Relaxed structures from a DFT study of an O dangling bond (backed by one Si) near the interface of SiO2 on Si0.75Ge0.25(001) strained to Si

They can include metastable forms and reference structures, such as a clean host or a free molecule. Learned potentials proposed many of the starting structures, and made any amorphous part.

A reaction's end (Ge20H6O69Si113), relaxed in r2SCAN:
208
Lattice="10.8886 0 0 0 10.8886 0 0.5327 0.1803 30.2467" pbc="T T T"
O 2.816 8.199 0.144
O 8.328 2.71 0.251
Si 4.407 4.119 0.598
Si 1.657 7.102 0.584
Si 3.942 9.315 0.624
Si 1.296 1.284 0.71
Si 9.152 9.104 0.739
Si 7.256 1.564 0.769
Si 9.438 3.784 0.839
Si 7.457 7.381 0.754
Si 2.816 5.412 1.826
Si 5.584 8.202 1.94
Si 2.837 0.042 1.968
Si 5.681 2.78 2.037
Si 8.318 5.528 1.971
Si 0.099 8.201 1.963
Si 8.299 10.848 2.094
Si 0.05 2.611 2.171
Si 4.202 6.772 3.25
Si 4.22 1.411 3.319
Si 1.504 4.074 3.309
Si 1.472 9.556 3.337
Si 6.993 4.154 3.395
Si 9.701 6.809 3.375
Si 6.854 9.552 3.405
Si 9.617 1.28 3.516
Si 2.868 8.171 4.646
Si 2.874 2.762 4.705
Ge 5.527 5.447 4.742
Si 8.295 8.188 4.709
Si 8.307 2.756 4.774
Ge 0.14 5.411 4.755
Ge 0.124 10.82 4.838
Ge 5.509 10.915 4.784
Ge 1.516 1.398 6.147
Ge 1.531 6.837 6.127
Ge 6.938 6.842 6.142
Si 4.15 9.503 6.133
Ge 6.927 1.413 6.175
Si 4.184 4.08 6.155
Si 9.657 4.061 6.175
Si 9.605 9.48 6.189
Si 5.54 2.758 7.549
Si 2.86 5.448 7.54
Si 8.295 5.43 7.518
Si 5.535 8.196 7.525
Si 10.996 8.153 7.53
Si 2.837 10.873 7.528
Si 8.286 10.887 7.546
Si 11.007 2.725 7.555
Si 4.173 1.381 8.871
Si 9.629 1.372 8.918
Si 1.502 4.071 8.894
Si 6.938 4.086 8.9
Si 4.194 6.833 8.909
Si 9.64 6.792 8.881
Si 1.467 9.516 8.887
Si 6.904 9.537 8.894
Si 8.281 8.162 10.22
Si 2.867 2.738 10.272
Si 8.287 2.747 10.294
Ge 5.559 5.439 10.294
Ge 10.988 5.402 10.273
Si 2.837 8.2 10.276
Ge 5.509 10.91 10.271
Ge 10.982 10.859 10.299
Si 9.577 9.473 11.649
Ge 1.514 1.374 11.685
Ge 6.873 1.419 11.703
Si 4.202 4.068 11.697
Si 9.639 4.065 11.71
Ge 1.496 6.792 11.675
Ge 6.961 6.834 11.702
Si 4.148 9.569 11.687
Si 10.915 8.1 13.01
Si 5.538 8.238 13.004
Si 8.199 10.823 12.988
Si 11.015 2.716 13.058
Si 2.889 5.429 13.072
Si 8.316 5.432 13.105
Si 2.839 10.905 13.14
Si 5.521 2.784 13.168
Si 9.573 1.288 14.259
Si 1.392 9.431 14.316
Si 1.53 4.057 14.416
Si 4.246 6.885 14.373
Si 6.857 9.532 14.439
Si 6.958 4.137 14.516
Si 9.626 6.801 14.51
Si 4.166 1.421 14.565
Si 10.872 10.754 15.589
Si 8.348 2.649 15.723
Si 2.776 8.154 15.696
Ge 11.062 5.404 15.832
Si 8.256 8.231 15.814
Si 3.003 2.973 15.947
Ge 5.747 5.747 15.852
Ge 5.554 10.92 15.92
O 1.056 0.913 16.258
Si 10.056 3.607 17.006
Si 4.18 4.607 17.084
Si 1.787 6.577 17.125
Si 3.917 9.61 17.092
Si 9.399 9.77 17.117
Si 7.267 1.168 17.183
Si 0.798 1.991 17.443
O 2.305 2.613 17.45
Ge 6.911 7.199 17.507
O 3.004 5.613 17.655
O 8.339 10.909 17.677
H 2.983 10.533 17.795
O 4.979 3.98 18.358
H 9.614 3.969 18.364
O 1.085 7.23 18.442
O 9.964 8.97 18.438
O 6.768 2.015 18.492
Si 5.306 8.588 18.619
O 11.191 1.137 18.726
Si 6.269 3.415 19.136
O 7.495 4.487 19.185
O 9.57 6.403 19.159
Si 10.603 7.665 19.17
Si 7.986 6.038 19.376
O 5.852 9.912 19.451
O 4.766 7.549 19.785
Si 11.016 1.212 20.334
O 5.762 3.145 20.634
O 10.99 8.099 20.681
O 9.434 1.234 20.755
O 0.934 2.533 20.752
O 0.742 10.718 20.939
O 7.76 6.375 20.967
Si 5.641 10.448 20.97
O 4.614 0.813 21.115
Si 4.602 7.679 21.394
O 7.076 10.959 21.483
Si 4.758 2.348 21.609
O 1.594 4.972 21.585
Si 10.931 9.422 21.614
Si 8.626 0.313 21.83
O 3.346 3.131 21.761
O 3.075 7.271 21.758
O 5.003 9.201 21.811
O 9.366 9.76 21.89
Si 1.637 3.319 21.996
O 5.533 6.64 22.208
Si 7.059 6.136 22.412
Si 2.276 6.084 22.499
H 3.596 4.258 22.745
O 7.094 4.576 22.877
O 0.798 9.114 23
O 5.473 2.449 23.062
O 8.7 1.03 23.264
O 3.506 5.156 23.28
O 1.217 3.005 23.432
O 7.712 7.017 23.602
O 1.448 6.683 23.726
Si 6.374 3.516 23.879
Si 0.696 8.044 24.2
O 10.063 7.663 24.477
Si 8.166 1.239 24.761
O 7.363 2.654 24.808
O 5.403 4.386 24.847
Si 3.993 5.132 24.907
Si 8.603 7.22 24.941
O 7.229 10.853 25.17
O 4.139 6.66 25.367
O 1.353 8.64 25.525
O 2.834 4.338 25.631
O 8.682 5.809 25.745
O 9.428 1.374 25.751
O 8.024 8.405 25.891
O 5.498 8.868 25.92
H 2.859 10.602 26.091
Si 6.942 9.588 26.15
O 0.806 2.707 26.407
Si 4.598 7.679 26.564
Si 2.176 9.44 26.665
Si 2.078 3.582 26.834
Si 10.22 2.229 26.865
O 9.367 3.583 27.186
Si 8.99 5.163 27.203
O 3.291 8.371 27.222
O 3.165 2.604 27.524
O 5.348 4.123 27.612
O 5.434 6.79 27.639
O 6.971 10.173 27.666
O 1.149 9.946 27.811
O 1.677 4.753 27.873
O 10.224 6.006 27.864
O 5.405 1.429 27.955
O 10.405 1.196 28.113
O 7.643 5.346 28.079
Si 4.603 2.805 28.218
Si 6.05 5.431 28.288
Si 6.18 0.224 28.722
Si 0.597 5.531 28.777
Si 11.059 10.768 28.808
O 9.937 9.751 29.407
O 1.372 6.757 29.496
O 5.118 10.188 29.527
H 7.703 7.325 29.566
O 7.232 0.933 29.713
O 4.44 3.119 29.803
O 10.893 4.491 29.854
O 5.737 5.391 29.886
H 2.35 2.407 29.962
O 0.982 0.331 30.127

A reaction's end (Ge20H6O69Si113), relaxed in r2SCAN:
208
Lattice="10.8886 0 0 0 10.8886 0 0.5327 0.1803 30.2467" pbc="T T T"
O 8.332 2.712 0.246
O 2.82 8.2 0.151
Si 4.409 4.118 0.634
Si 1.662 7.104 0.594
Si 3.941 9.322 0.627
Si 1.288 1.284 0.709
Si 9.148 9.107 0.745
Si 7.255 1.568 0.76
Si 9.447 3.782 0.834
Si 7.458 7.381 0.757
Si 2.818 5.418 1.843
Si 5.586 8.207 1.939
Si 2.832 0.043 1.968
Si 8.327 5.527 1.965
Si 0.101 8.206 1.964
Si 5.688 2.773 2.051
Si 8.296 10.853 2.093
Si 0.052 2.612 2.176
Si 4.22 1.407 3.323
Si 1.507 4.075 3.316
Si 4.209 6.779 3.256
Si 1.475 9.557 3.341
Si 7.005 4.154 3.395
Si 9.706 6.809 3.373
Si 6.857 9.554 3.405
Si 9.618 1.281 3.517
Si 2.881 2.764 4.708
Ge 5.538 5.45 4.741
Si 2.875 8.175 4.651
Si 8.302 8.19 4.708
Si 8.316 2.759 4.778
Ge 0.145 5.414 4.758
Ge 0.129 10.824 4.838
Ge 5.513 10.914 4.787
Ge 1.524 1.399 6.148
Ge 1.541 6.838 6.127
Ge 6.949 6.843 6.143
Si 4.159 9.503 6.138
Ge 6.935 1.413 6.174
Si 4.195 4.082 6.154
Si 9.667 4.062 6.177
Si 9.614 9.48 6.188
Si 5.552 2.76 7.548
Si 2.873 5.45 7.539
Si 8.307 5.433 7.519
Si 5.548 8.197 7.525
Si 11.008 8.156 7.529
Si 2.848 10.876 7.529
Si 8.297 10.889 7.544
Si 11.019 2.728 7.556
Si 4.189 1.383 8.87
Si 9.642 1.372 8.915
Si 1.517 4.072 8.892
Si 6.953 4.087 8.899
Si 4.208 6.833 8.908
Si 9.655 6.793 8.88
Si 1.481 9.517 8.886
Si 6.919 9.538 8.893
Si 8.298 8.165 10.219
Si 2.885 2.741 10.27
Si 8.303 2.748 10.292
Ge 5.576 5.441 10.29
Ge 11.006 5.405 10.271
Si 2.853 8.203 10.274
Ge 5.527 10.912 10.269
Ge 10.998 10.862 10.295
Si 9.598 9.475 11.646
Ge 1.536 1.374 11.68
Ge 6.893 1.418 11.703
Si 4.221 4.07 11.694
Si 9.658 4.066 11.705
Ge 1.516 6.795 11.674
Ge 6.979 6.834 11.697
Si 4.167 9.569 11.683
Si 11.041 2.72 13.05
Si 10.938 8.106 13.008
Si 5.558 8.238 12.998
Si 8.225 10.825 12.987
Si 2.913 5.434 13.069
Si 8.337 5.434 13.098
Si 2.86 10.907 13.136
Si 5.538 2.785 13.163
Si 9.607 1.29 14.252
Si 1.42 9.433 14.316
Si 1.556 4.059 14.41
Si 4.27 6.888 14.374
Si 6.881 9.53 14.431
Si 6.978 4.137 14.505
Si 9.648 6.803 14.501
Si 4.185 1.422 14.563
Si 10.898 10.754 15.588
Si 8.375 2.653 15.703
Si 2.806 8.161 15.702
Ge 11.092 5.414 15.82
Ge 5.771 5.743 15.845
Si 8.272 8.222 15.807
Si 3.026 2.976 15.947
Ge 5.58 10.92 15.908
O 1.074 0.893 16.299
Si 10.077 3.62 16.984
Si 4.209 4.605 17.086
Si 1.816 6.578 17.124
Si 3.957 9.615 17.097
Si 9.419 9.759 17.099
Si 7.3 1.165 17.155
Si 0.811 2.008 17.445
O 2.318 2.627 17.448
Ge 6.938 7.184 17.503
O 3.029 5.609 17.653
O 8.37 10.908 17.655
H 3.026 10.54 17.801
H 9.646 3.987 18.345
O 5.018 3.983 18.355
O 1.107 7.222 18.441
O 9.995 8.973 18.422
O 6.804 2.015 18.458
Si 5.34 8.571 18.615
O 11.203 1.211 18.764
Si 6.321 3.414 19.114
O 7.549 4.482 19.152
O 9.593 6.424 19.192
Si 10.634 7.679 19.173
Si 8.011 6.035 19.383
O 5.937 9.865 19.458
O 4.759 7.541 19.764
Si 10.922 1.247 20.352
O 5.848 3.125 20.616
O 9.332 1.191 20.718
O 11.043 8.145 20.666
O 0.673 2.619 20.886
O 4.648 0.805 21.017
O 7.748 6.34 20.971
Si 5.64 10.423 20.956
O 0.703 10.788 20.974
O 3.259 2.988 21.241
Si 4.564 7.682 21.372
Si 4.715 2.36 21.47
O 1.588 4.983 21.629
Si 10.934 9.45 21.617
O 7.039 10.91 21.576
O 3.039 7.283 21.726
Si 8.595 0.268 21.842
Si 1.779 3.363 21.788
O 4.934 9.211 21.781
O 9.353 9.725 21.867
O 5.522 6.683 22.199
Si 7.019 6.123 22.408
Si 2.329 6.087 22.552
O 6.994 4.564 22.868
O 5.209 2.542 23.004
O 0.787 9.175 23.016
O 8.742 0.983 23.276
O 1.513 2.836 23.289
O 3.473 5.258 23.344
O 7.707 6.98 23.6
O 1.339 6.702 23.664
Si 6.208 3.515 23.834
H 1.962 3.245 24.037
Si 0.665 8.072 24.188
O 10.019 7.757 24.492
Si 8.093 1.219 24.729
O 7.21 2.575 24.684
O 5.346 4.383 24.896
Si 3.921 5.133 24.882
Si 8.582 7.229 24.938
O 7.189 10.81 25.141
O 2.751 4.215 25.542
O 1.364 8.623 25.518
O 4.038 6.589 25.559
O 8.722 5.822 25.746
O 9.322 1.443 25.755
O 7.954 8.375 25.907
O 5.437 8.842 25.945
Si 6.882 9.568 26.147
H 2.823 10.614 26.081
O 0.758 2.703 26.386
Si 4.541 7.677 26.651
Si 2.144 9.452 26.664
Si 2.034 3.581 26.843
Si 10.156 2.248 26.873
O 9.355 3.621 27.217
Si 8.968 5.2 27.222
O 3.251 8.42 27.291
O 3.114 2.632 27.576
O 6.926 10.198 27.646
O 5.284 4.17 27.651
O 1.629 4.802 27.811
O 5.401 6.85 27.759
O 1.09 9.974 27.779
O 10.18 6.044 27.923
O 5.371 1.462 27.967
O 10.352 1.208 28.108
O 7.601 5.373 28.06
Si 4.567 2.835 28.249
Si 6.018 5.462 28.329
Si 6.155 0.249 28.717
Si 0.579 5.549 28.783
Si 11.023 10.783 28.801
O 9.914 9.762 29.412
O 1.379 6.753 29.506
O 5.104 10.21 29.533
H 7.709 7.33 29.568
O 7.223 0.951 29.698
O 4.421 3.129 29.838
O 10.918 4.472 29.847
O 5.762 5.38 29.935
H 2.345 2.413 29.972
O 0.964 0.352 30.107

A reaction's end (Ge20H6O69Si113), relaxed in r2SCAN:
208
Lattice="10.8886 0 0 0 10.8886 0 0.5327 0.1803 30.2467" pbc="T T T"
O 2.812 8.205 0.156
O 8.312 2.718 0.271
Si 4.403 4.116 0.613
Si 1.654 7.107 0.592
Si 3.937 9.325 0.625
Si 1.282 1.288 0.7
Si 7.243 1.569 0.785
Si 7.451 7.385 0.767
Si 9.145 9.11 0.75
Si 9.416 3.793 0.867
Si 2.812 5.415 1.834
Si 5.577 8.209 1.945
Si 2.825 0.049 1.966
Si 8.3 5.534 1.994
Si 0.094 8.205 1.97
Si 5.669 2.779 2.055
Si 8.292 10.852 2.106
Si 0.04 2.608 2.175
Si 4.208 1.409 3.327
Si 1.497 4.073 3.311
Si 4.197 6.777 3.255
Si 1.467 9.56 3.341
Si 6.98 4.155 3.411
Si 9.695 6.813 3.384
Si 6.848 9.553 3.413
Si 9.611 1.282 3.526
Si 2.867 2.765 4.711
Si 2.865 8.175 4.651
Si 8.291 8.192 4.717
Si 8.303 2.76 4.783
Ge 0.137 5.411 4.759
Ge 5.518 5.453 4.752
Ge 0.121 10.823 4.844
Ge 5.502 10.915 4.79
Ge 1.53 6.837 6.129
Ge 6.936 6.843 6.148
Si 4.148 9.503 6.14
Ge 1.513 1.399 6.153
Ge 6.923 1.413 6.179
Si 4.178 4.081 6.162
Si 9.656 4.063 6.18
Si 9.604 9.482 6.195
Si 2.858 5.45 7.545
Si 8.296 5.432 7.523
Si 5.535 8.197 7.53
Si 10.996 8.155 7.533
Si 2.837 10.876 7.532
Si 8.285 10.889 7.55
Si 11.007 2.727 7.559
Si 5.539 2.76 7.552
Si 4.176 1.383 8.874
Si 9.63 1.372 8.92
Si 1.503 4.071 8.898
Si 6.941 4.086 8.902
Si 4.196 6.833 8.912
Si 9.642 6.794 8.884
Si 1.47 9.516 8.889
Si 6.907 9.537 8.898
Si 8.285 8.163 10.225
Si 2.872 2.74 10.275
Si 8.29 2.748 10.295
Ge 5.563 5.441 10.294
Ge 10.992 5.404 10.274
Si 2.841 8.202 10.277
Ge 5.515 10.911 10.273
Ge 10.986 10.861 10.299
Si 9.586 9.474 11.649
Ge 1.523 1.371 11.686
Ge 6.88 1.417 11.706
Si 4.209 4.07 11.698
Si 9.644 4.066 11.708
Ge 1.503 6.792 11.675
Ge 6.965 6.832 11.704
Si 4.155 9.568 11.686
Si 10.926 8.102 13.009
Si 5.543 8.238 13.005
Si 8.212 10.824 12.99
Si 11.027 2.72 13.052
Si 2.9 5.434 13.073
Si 8.323 5.43 13.103
Si 2.849 10.902 13.14
Si 5.526 2.783 13.166
Si 9.591 1.293 14.253
Si 1.408 9.427 14.319
Si 1.544 4.058 14.412
Si 4.252 6.889 14.382
Si 6.868 9.529 14.435
Si 6.964 4.133 14.511
Si 9.636 6.8 14.502
Si 4.175 1.419 14.565
Si 10.887 10.757 15.578
Si 8.36 2.649 15.712
Si 2.791 8.161 15.718
Ge 11.077 5.41 15.823
Ge 5.757 5.742 15.848
Si 8.262 8.219 15.808
Si 3.012 2.97 15.946
Ge 5.572 10.922 15.913
O 1.068 0.893 16.286
Si 10.066 3.613 16.988
Si 4.199 4.595 17.083
Si 1.804 6.564 17.132
Si 3.947 9.62 17.102
Si 9.415 9.759 17.089
Si 7.292 1.158 17.169
Si 0.8 1.999 17.442
O 2.306 2.624 17.451
Ge 6.931 7.179 17.505
O 3.011 5.587 17.674
O 8.365 10.899 17.663
H 3.02 10.541 17.817
O 5.008 3.97 18.35
H 9.642 3.98 18.353
O 10.021 8.961 18.396
O 6.798 2.006 18.475
O 1.108 7.151 18.493
Si 5.337 8.572 18.608
O 11.189 1.188 18.75
Si 6.306 3.406 19.124
O 7.533 4.477 19.158
O 9.583 6.418 19.199
Si 10.624 7.674 19.173
Si 7.997 6.029 19.391
O 5.946 9.856 19.453
O 4.741 7.545 19.757
Si 10.94 1.246 20.345
O 5.817 3.133 20.621
H 1.726 5.271 20.561
O 9.354 1.205 20.725
O 11.039 8.141 20.666
O 0.731 2.616 20.838
O 4.656 0.792 21.011
O 7.753 6.334 20.979
Si 5.66 10.423 20.951
O 0.716 10.783 20.968
O 3.251 2.949 21.309
Si 4.586 7.687 21.368
Si 4.72 2.338 21.5
O 1.672 5.028 21.499
Si 10.939 9.452 21.617
O 7.058 10.921 21.554
O 3.047 7.299 21.724
Si 8.61 0.282 21.845
O 4.97 9.205 21.784
Si 1.77 3.205 21.946
O 9.361 9.734 21.861
O 5.518 6.659 22.176
Si 7.016 6.106 22.415
Si 2.378 6.127 22.604
O 7 4.548 22.864
O 5.268 2.491 23.013
O 0.791 9.163 23.013
O 8.745 0.988 23.278
O 3.492 5.267 23.338
O 1.458 3.139 23.43
O 1.293 6.681 23.625
O 7.675 6.975 23.61
Si 6.229 3.497 23.847
Si 0.638 8.06 24.182
O 9.99 7.751 24.459
Si 8.123 1.227 24.743
O 7.244 2.586 24.709
O 5.348 4.365 24.884
Si 3.942 5.149 24.889
Si 8.563 7.219 24.943
O 7.22 10.819 25.159
O 4.144 6.654 25.452
O 1.345 8.573 25.516
O 2.789 4.385 25.673
O 8.715 5.814 25.743
O 9.361 1.433 25.754
O 7.956 8.37 25.915
O 5.449 8.895 25.981
H 2.804 10.573 26.055
Si 6.909 9.584 26.17
O 0.779 2.712 26.41
Si 4.568 7.685 26.625
Si 2.135 9.415 26.655
Si 2.056 3.589 26.846
Si 10.186 2.249 26.872
O 9.353 3.607 27.218
Si 8.983 5.189 27.217
O 3.248 8.38 27.265
O 3.152 2.61 27.531
O 5.335 4.149 27.642
O 5.41 6.833 27.73
O 6.975 10.2 27.673
O 1.085 9.94 27.774
O 1.642 4.724 27.923
O 10.213 6.03 27.887
O 5.399 1.449 27.967
O 10.364 1.198 28.108
O 7.627 5.387 28.072
Si 4.588 2.824 28.225
Si 6.038 5.455 28.317
Si 6.171 0.241 28.728
Si 0.579 5.54 28.801
Si 11.031 10.772 28.794
O 9.918 9.762 29.421
O 1.369 6.766 29.507
O 5.11 10.197 29.529
H 7.705 7.325 29.579
O 7.219 0.941 29.731
O 4.424 3.126 29.816
O 10.862 4.526 29.893
O 5.76 5.382 29.923
H 2.338 2.428 29.97
O 0.987 0.338 30.094

A reaction's end (Ge20H6O69Si113), relaxed in HSE06:
208
Lattice="10.8886 0 0 0 10.8886 0 0.5327 0.1803 30.2467" pbc="T T T"
O 2.831 8.192 0.179
O 8.333 2.714 0.275
Si 4.42 4.125 0.644
Si 1.674 7.097 0.614
Si 1.296 1.273 0.721
Si 3.949 9.316 0.65
Si 7.258 1.567 0.776
Si 7.473 7.381 0.786
Si 9.163 9.109 0.763
Si 9.451 3.78 0.856
Si 2.833 5.42 1.862
Si 2.83 0.03 1.986
Si 8.333 5.524 1.989
Si 0.11 8.2 1.979
Si 5.596 8.203 1.958
Si 5.689 2.77 2.06
Si 8.302 10.852 2.105
Si 0.061 2.604 2.185
Si 4.22 1.404 3.33
Si 1.516 4.069 3.322
Si 4.217 6.779 3.272
Si 7.007 4.149 3.406
Si 9.712 6.808 3.387
Si 1.48 9.547 3.357
Si 6.865 9.552 3.416
Si 9.623 1.28 3.526
Si 2.886 2.761 4.715
Si 2.882 8.172 4.662
Si 8.308 8.189 4.714
Si 8.321 2.757 4.783
Ge 0.154 5.409 4.763
Ge 5.543 5.446 4.751
Ge 0.132 10.819 4.847
Ge 5.517 10.913 4.791
Ge 1.546 6.833 6.134
Ge 6.955 6.841 6.149
Si 4.163 9.502 6.143
Ge 1.528 1.397 6.153
Ge 6.939 1.411 6.178
Si 4.198 4.078 6.161
Si 9.672 4.06 6.18
Si 9.617 9.477 6.196
Si 5.555 2.759 7.55
Si 2.878 5.445 7.543
Si 8.314 5.429 7.52
Si 5.551 8.196 7.528
Si 11.011 8.153 7.531
Si 2.853 10.873 7.532
Si 8.3 10.886 7.547
Si 0.133 2.727 7.558
Si 4.192 1.382 8.868
Si 9.643 1.372 8.913
Si 1.52 4.069 8.892
Si 6.958 4.084 8.896
Si 4.211 6.833 8.907
Si 9.658 6.792 8.878
Si 1.485 9.514 8.883
Si 6.923 9.536 8.892
Si 8.301 8.163 10.213
Si 2.888 2.739 10.264
Si 8.304 2.747 10.287
Ge 5.58 5.44 10.284
Ge 11.01 5.406 10.267
Si 2.854 8.201 10.27
Ge 5.531 10.912 10.266
Ge 11.001 10.86 10.289
Si 9.6 9.473 11.637
Ge 1.539 1.371 11.672
Ge 6.896 1.418 11.702
Si 4.223 4.068 11.684
Si 9.658 4.065 11.696
Ge 1.518 6.795 11.672
Ge 6.981 6.834 11.69
Si 4.166 9.569 11.675
Si 11.041 2.72 13.034
Si 10.938 8.11 13.002
Si 5.555 8.238 12.986
Si 8.23 10.819 12.979
Si 2.918 5.431 13.059
Si 8.337 5.431 13.086
Si 2.862 10.904 13.128
Si 5.535 2.785 13.154
Si 9.614 1.289 14.236
Si 1.423 9.436 14.311
Si 1.556 4.056 14.39
Si 4.269 6.888 14.36
Si 6.877 9.527 14.415
Si 6.976 4.137 14.489
Si 9.643 6.805 14.485
Si 4.182 1.421 14.551
Si 10.895 10.755 15.577
Si 8.375 2.65 15.674
Si 2.809 8.158 15.69
Ge 11.092 5.414 15.789
Ge 5.771 5.745 15.831
Si 8.258 8.214 15.791
Si 3.015 2.973 15.931
Ge 5.579 10.917 15.891
O 1.058 0.877 16.318
Si 10.071 3.623 16.95
Si 7.301 1.167 17.13
Si 4.203 4.602 17.064
Si 1.813 6.573 17.103
Si 3.961 9.61 17.086
Si 9.407 9.754 17.07
Si 0.8 2.017 17.438
O 2.306 2.631 17.426
Ge 6.934 7.18 17.5
O 3.024 5.605 17.628
O 8.367 10.908 17.623
H 3.028 10.536 17.781
O 5.021 3.983 18.326
H 9.626 4.007 18.3
O 6.807 2.026 18.424
O 1.094 7.213 18.413
O 9.988 8.96 18.382
Si 5.337 8.572 18.615
O 11.191 1.26 18.776
Si 6.317 3.414 19.093
O 7.543 4.482 19.147
Si 10.629 7.681 19.148
O 9.588 6.428 19.19
Si 8.011 6.03 19.382
O 5.927 9.865 19.455
O 4.761 7.546 19.766
Si 10.913 1.27 20.362
O 5.831 3.117 20.587
O 11.048 8.169 20.629
O 9.327 1.208 20.734
O 0.659 2.633 20.915
O 4.643 0.802 21.012
O 7.753 6.328 20.97
Si 5.636 10.424 20.952
O 0.695 10.806 20.962
O 3.249 2.981 21.239
Si 4.573 7.686 21.373
Si 4.708 2.358 21.455
O 1.596 4.985 21.65
Si 10.93 9.462 21.59
O 7.037 10.909 21.564
O 3.054 7.277 21.728
Si 8.591 0.266 21.838
Si 1.781 3.366 21.804
O 4.932 9.217 21.779
O 9.349 9.727 21.835
O 5.542 6.704 22.202
Si 7.031 6.126 22.411
Si 2.336 6.095 22.562
O 6.982 4.569 22.871
O 5.209 2.545 22.983
O 0.774 9.182 22.99
O 8.736 0.95 23.285
O 1.529 2.84 23.305
O 3.474 5.272 23.363
O 7.736 6.968 23.6
O 1.343 6.726 23.658
Si 6.201 3.51 23.825
H 1.979 3.249 24.048
Si 0.669 8.096 24.176
O 10.03 7.779 24.506
Si 8.09 1.216 24.731
O 7.205 2.567 24.661
O 5.333 4.357 24.897
Si 3.922 5.128 24.895
Si 8.597 7.239 24.943
O 7.186 10.819 25.168
O 1.381 8.667 25.488
O 2.745 4.222 25.554
O 4.06 6.577 25.574
O 9.32 1.463 25.747
O 8.748 5.841 25.761
O 7.953 8.384 25.9
O 5.441 8.837 25.968
H 2.844 10.631 26.114
Si 6.882 9.57 26.163
O 0.764 2.699 26.403
Si 4.543 7.67 26.665
Si 2.15 9.461 26.663
Si 10.157 2.249 26.874
Si 2.036 3.581 26.856
O 9.365 3.628 27.219
Si 8.98 5.207 27.232
O 3.243 8.411 27.282
O 3.125 2.643 27.584
O 5.307 4.162 27.666
O 6.919 10.197 27.663
O 1.624 4.792 27.83
O 5.395 6.843 27.777
O 1.084 9.967 27.773
O 10.188 6.04 27.947
O 5.367 1.46 28
O 10.344 1.193 28.095
O 7.609 5.385 28.058
Si 4.574 2.84 28.265
Si 6.029 5.46 28.34
Si 6.157 0.247 28.739
Si 0.585 5.541 28.806
Si 11.026 10.781 28.798
O 9.931 9.762 29.433
O 1.394 6.734 29.532
H 7.727 7.32 29.6
O 5.117 10.21 29.565
O 7.227 0.951 29.715
O 4.416 3.149 29.847
O 10.919 4.474 29.873
O 5.781 5.376 29.945
H 2.387 2.406 30.01
O 0.976 0.367 30.089
